Relaxed structures: R-3m NaN3(11-20) on P213 ZrOS(110)

3 cells of NaN3(11-20) on 2 of ZrOS(110), with [1-102] along [1-11]; the film is strained by +3.1% and −4.7% in the plane and +2.1% along its normal. The learned potential PET-MAD placed the film on the substrate, for up to three pairs of terminations. DFT then relaxed up to 6 Å on each side of the interface, with the rest of the substrate held and the rest of the film rigid, and the same atoms of each slab alone.

The interface (99 N, 33 Na, 40 O, 40 S and 40 Zr atoms), relaxed in r2SCAN+rVV10:
252
Lattice="5.708 8.0724 0 -5.708 8.0724 0 0 0 53.76" pbc="T T F"
S -0.584 6.307 7.136
S -0.584 14.38 7.136
S 0.274 2.587 7.63
S 0.274 10.659 7.63
O -3.362 5.165 7.907
O 2.346 5.165 7.907
Zr -0.981 8.592 8.155
Zr 4.727 8.592 8.155
O -2.495 10.063 8.448
O 3.213 10.063 8.448
Zr -1.858 4.045 8.467
Zr -1.858 12.117 8.467
Zr 1.07 5.971 9.179
O -5.069 8.054 9.177
O 0.639 8.054 9.177
Zr 1.07 14.044 9.179
O -0.541 4.804 9.845
O -0.541 12.876 9.845
S -2.394 7.425 9.934
S 3.314 7.425 9.934
Zr -3.886 9.584 9.882
Zr 1.822 9.584 9.882
S 2.386 4.021 10.577
S 2.386 12.093 10.577
S -0.498 2.026 11.184
S -0.498 10.098 11.184
Zr -1.004 4.633 11.891
S 0.479 6.715 11.893
O -3.4 9.341 11.898
O 2.308 9.341 11.898
Zr -1.004 12.706 11.891
S 0.479 14.788 11.893
Zr -1.832 8.072 12.467
Zr 3.876 8.072 12.467
O -2.314 6.054 12.658
O 3.394 6.054 12.658
O 0.54 4.036 13.149
O 0.54 12.109 13.149
Zr 1.022 2.018 13.34
Zr 1.022 10.09 13.34
O -0.54 0.764 13.913
S -2.381 3.367 13.913
Zr -3.876 5.482 13.913
Zr 1.832 5.482 13.913
O -0.54 8.836 13.913
S -2.381 11.44 13.913
S -3.327 8.072 14.581
S 2.381 8.072 14.581
S -0.473 6.054 15.262
S -0.473 14.127 15.262
S 0.473 2.687 15.931
O -3.394 5.29 15.931
O 2.314 5.29 15.931
Zr -1.022 8.645 15.931
Zr 4.686 8.645 15.931
S 0.473 10.759 15.931
Zr -1.832 4.036 16.503
Zr -1.832 12.109 16.503
O -2.314 10.09 16.695
O 3.394 10.09 16.695
O -5.168 8.072 17.185
O 0.54 8.072 17.185
Zr 1.022 6.054 17.377
Zr 1.022 14.127 17.377
O -0.54 4.8 17.949
S -2.381 7.404 17.949
S 3.327 7.404 17.949
Zr -3.876 9.518 17.949
Zr 1.832 9.518 17.949
O -0.54 12.872 17.949
S 2.381 4.036 18.618
S 2.381 12.109 18.618
S -0.473 2.018 19.298
S -0.473 10.09 19.298
Zr -1.022 4.609 19.967
S 0.473 6.723 19.967
O -3.394 9.327 19.967
O 2.314 9.327 19.967
Zr -1.022 12.681 19.967
S 0.473 14.795 19.967
Zr -1.832 8.072 20.539
Zr 3.876 8.072 20.539
O -2.314 6.054 20.731
O 3.394 6.054 20.731
O 0.54 4.036 21.221
O 0.54 12.109 21.221
Zr 1.019 2.022 21.397
Zr 1.026 10.097 21.393
S -2.376 3.367 21.98
Zr -3.868 5.472 21.972
Zr 1.843 5.471 22.022
O -0.542 8.833 21.97
O 5.159 8.838 21.98
S -2.38 11.452 22.006
S -3.346 8.08 22.676
S 2.365 8.078 22.677
S -0.466 6.061 23.325
S -0.475 14.144 23.29
S 0.499 2.663 23.964
O -3.386 5.305 23.978
Zr -1.026 8.599 23.976
Zr 4.67 8.615 24.006
S 0.478 10.757 23.959
O 2.3 5.284 24.07
Zr -1.777 4.105 24.637
Zr -1.785 12.186 24.673
O -2.198 10.104 24.765
O 3.497 10.131 24.779
O 0.421 8.078 25.333
O -5.286 8.07 25.382
Zr 1.02 14.101 25.384
Zr 0.982 6.03 25.514
Zr -3.854 9.55 25.788
Zr 1.807 9.556 25.805
O -0.494 4.768 26.003
O -0.542 13.038 25.997
S -2.469 7.459 26.124
S 3.235 7.535 26.092
S 2.265 12.038 26.621
S 2.384 3.816 26.757
N 0.844 6.529 27.808
N 0.758 9.526 27.785
N -4.466 9.131 28
Na -1.592 13.853 27.952
N -4.806 8.009 28.199
Na -1.36 4.023 28.254
Na -1.607 8.987 28.315
N 0.603 14.974 28.355
N 0.761 5.627 28.57
N 0.918 10.378 28.615
N 0.685 4.75 29.326
N 1.069 11.182 29.409
N -1.298 2.237 29.956
N 3.964 9.221 30.026
Na 1.148 2.574 30.138
N 3.522 8.139 30.098
N -2.07 10.666 30.063
N -1.762 11.796 30.131
N -2.273 5.431 30.159
N -1.79 6.496 30.183
N -1.3 7.564 30.201
Na 1.142 7.838 30.167
N -1.452 12.925 30.186
Na 1.035 13.301 30.282
Na -1.732 3.795 31.945
N -4.3 9.023 31.943
N 1.402 6.307 32.027
Na 3.915 6.533 31.957
N -4.624 7.897 31.996
Na -1.715 9.197 32
N 0.821 9.418 32.002
N 0.76 14.845 32.046
N 1.119 5.171 32.103
N 1.122 10.547 32.119
N 0.834 4.039 32.154
N 1.424 11.672 32.206
Na 1.106 2.485 33.837
N -1.582 5.362 33.838
N -1.745 6.518 33.837
N -1.916 7.674 33.837
Na 1.106 7.867 33.837
N 4.126 8.052 33.838
N 3.963 9.209 33.837
N 3.792 10.365 33.837
N -1.582 10.743 33.838
N -1.745 11.9 33.837
N -1.916 13.056 33.837
Na 1.106 13.248 33.837
Na -1.748 3.831 35.651
N 1.272 4.016 35.651
N 1.109 5.173 35.65
N 0.938 6.329 35.651
Na 3.96 6.521 35.651
N -4.436 6.707 35.651
N -4.599 7.863 35.65
N -4.77 9.02 35.651
Na -1.748 9.212 35.651
N 1.272 9.398 35.651
N 1.109 10.554 35.65
N 0.938 11.71 35.651
Na 1.106 2.485 37.464
N -1.582 5.362 37.465
N -1.745 6.518 37.464
N -1.916 7.674 37.465
Na 1.106 7.867 37.464
N 4.126 8.052 37.465
N 3.963 9.209 37.464
N 3.792 10.365 37.465
N -1.582 10.743 37.465
N -1.745 11.9 37.464
N -1.916 13.056 37.465
Na 1.106 13.248 37.464
Na -1.748 3.831 39.278
N 1.272 4.016 39.278
N 1.109 5.173 39.278
N 0.938 6.329 39.278
Na 3.96 6.521 39.278
N -4.436 6.707 39.278
N -4.599 7.863 39.278
N -4.77 9.02 39.278
Na -1.748 9.212 39.278
N 1.272 9.398 39.278
N 1.109 10.554 39.278
N 0.938 11.71 39.278
Na 1.106 2.485 41.092
N -1.582 5.362 41.092
N -1.745 6.518 41.091
N -1.916 7.674 41.092
Na 1.106 7.867 41.092
N 4.126 8.052 41.092
N 3.963 9.209 41.091
N 3.792 10.365 41.092
N -1.582 10.743 41.092
N -1.745 11.9 41.091
N -1.916 13.056 41.092
Na 1.106 13.248 41.092
Na -1.747 3.828 42.903
N 0.817 4.038 42.921
N 1.104 5.173 42.922
N 1.392 6.309 42.929
Na 3.961 6.519 42.903
N -4.604 7.864 42.922
N -4.316 9 42.929
Na -1.747 9.21 42.903
N 0.816 9.419 42.921
N 1.104 10.555 42.922
N 1.392 11.691 42.929
N 0.816 14.801 42.921
N -1.333 2.232 44.676
N -2.163 5.425 44.675
N -1.747 6.519 44.676
N -1.333 7.614 44.676
N 3.545 8.116 44.675
N 3.961 9.21 44.676
N -2.163 10.807 44.675
N -1.747 11.901 44.676
N -1.333 12.995 44.676
Na 1.108 2.482 44.849
Na 1.108 7.864 44.849
Na 1.108 13.245 44.849
Na -1.739 3.829 46.392
Na 3.969 6.52 46.392
Na -1.739 9.211 46.392
N 0.537 4.155 46.603
N 1.115 5.175 46.609
N 1.694 6.195 46.617
N -4.593 7.866 46.609
N -4.014 8.885 46.617
N 0.537 9.537 46.603
N 1.115 10.557 46.609
N 1.694 11.576 46.617
N 0.537 14.918 46.603

The strained slab of R-3m NaN3(11-20) alone (99 N and 33 Na atoms), relaxed in r2SCAN+rVV10:
132
Lattice="5.708 8.0724 0 -5.708 8.0724 0 0 0 32" pbc="T T F"
N 1.175 5.277 6.918
N 1.745 6.3 6.854
N -4.536 7.962 6.916
N -3.959 8.983 6.863
N 1.177 10.658 6.917
N 1.756 11.676 6.855
N 0.603 4.254 6.976
N 0.594 9.641 6.975
N 0.593 15.015 6.964
Na -1.676 3.903 7.088
Na 4.023 6.594 7.083
Na -1.682 9.284 7.09
Na 1.143 2.529 8.66
Na 1.142 7.914 8.657
Na 1.141 13.293 8.653
N -1.302 2.272 8.77
N -2.128 5.462 8.844
N -1.715 6.557 8.81
N -1.302 7.653 8.77
N 3.582 8.153 8.842
N 3.994 9.248 8.809
N -2.126 10.843 8.848
N -1.716 11.939 8.809
N -1.306 13.036 8.763
N 1.399 6.325 10.541
N -4.309 9.014 10.544
N 1.397 11.707 10.54
Na -1.738 3.835 10.586
N 0.826 4.051 10.587
N 1.112 5.187 10.567
Na 3.971 6.525 10.585
N -4.596 7.877 10.567
Na -1.736 9.216 10.587
N 0.828 9.432 10.587
N 1.112 10.569 10.567
N 0.825 14.812 10.584
Na 1.11 2.489 12.396
N -1.578 5.365 12.397
N -1.742 6.522 12.396
N -1.912 7.678 12.397
Na 1.11 7.87 12.396
N 4.13 8.056 12.397
N 3.966 9.212 12.396
N 3.796 10.368 12.397
N -1.578 10.747 12.397
N -1.742 11.903 12.396
N -1.912 13.059 12.397
Na 1.11 13.252 12.396
Na -1.744 3.834 14.21
N 1.276 4.02 14.21
N 1.112 5.176 14.21
N 0.942 6.332 14.21
Na 3.964 6.525 14.21
N -4.432 6.71 14.21
N -4.596 7.867 14.21
N -4.766 9.023 14.21
Na -1.744 9.216 14.21
N 1.276 9.401 14.21
N 1.112 10.558 14.21
N 0.942 11.714 14.21
Na 1.11 2.489 16.023
N -1.578 5.365 16.024
N -1.742 6.522 16.023
N -1.912 7.678 16.024
Na 1.11 7.87 16.023
N 4.13 8.056 16.024
N 3.966 9.212 16.023
N 3.796 10.368 16.024
N -1.578 10.747 16.024
N -1.742 11.903 16.023
N -1.912 13.059 16.024
Na 1.11 13.252 16.023
Na -1.744 3.834 17.837
N 1.276 4.02 17.838
N 1.112 5.176 17.837
N 0.942 6.332 17.838
Na 3.964 6.525 17.837
N -4.432 6.71 17.838
N -4.596 7.867 17.837
N -4.766 9.023 17.838
Na -1.744 9.216 17.837
N 1.276 9.401 17.838
N 1.112 10.558 17.837
N 0.942 11.714 17.838
Na 1.11 2.489 19.651
N -1.578 5.365 19.651
N -1.742 6.522 19.65
N -1.912 7.678 19.651
Na 1.11 7.87 19.651
N 4.13 8.056 19.651
N 3.966 9.212 19.65
N 3.796 10.368 19.651
N -1.578 10.747 19.651
N -1.742 11.903 19.65
N -1.912 13.059 19.651
Na 1.11 13.252 19.651
Na -1.743 3.832 21.462
N 0.82 4.041 21.48
N 1.108 5.177 21.481
N 1.395 6.313 21.488
Na 3.965 6.523 21.462
N -4.6 7.868 21.481
N -4.312 9.003 21.488
Na -1.743 9.213 21.462
N 0.82 9.423 21.48
N 1.108 10.558 21.481
N 1.395 11.694 21.488
N 0.82 14.804 21.48
N -1.33 2.236 23.235
N -2.159 5.429 23.234
N -1.744 6.523 23.236
N -1.33 7.617 23.235
N 3.549 8.12 23.234
N 3.964 9.214 23.236
N -2.159 10.81 23.234
N -1.744 11.904 23.236
N -1.33 12.999 23.235
Na 1.112 2.486 23.409
Na 1.112 7.867 23.409
Na 1.112 13.249 23.409
Na -1.735 3.833 24.951
Na 3.973 6.524 24.951
Na -1.736 9.214 24.951
N 0.541 4.159 25.162
N 1.119 5.178 25.168
N 1.698 6.198 25.176
N -4.589 7.869 25.168
N -4.01 8.889 25.176
N 0.541 9.54 25.162
N 1.119 10.56 25.168
N 1.698 11.58 25.176
N 0.541 14.922 25.162
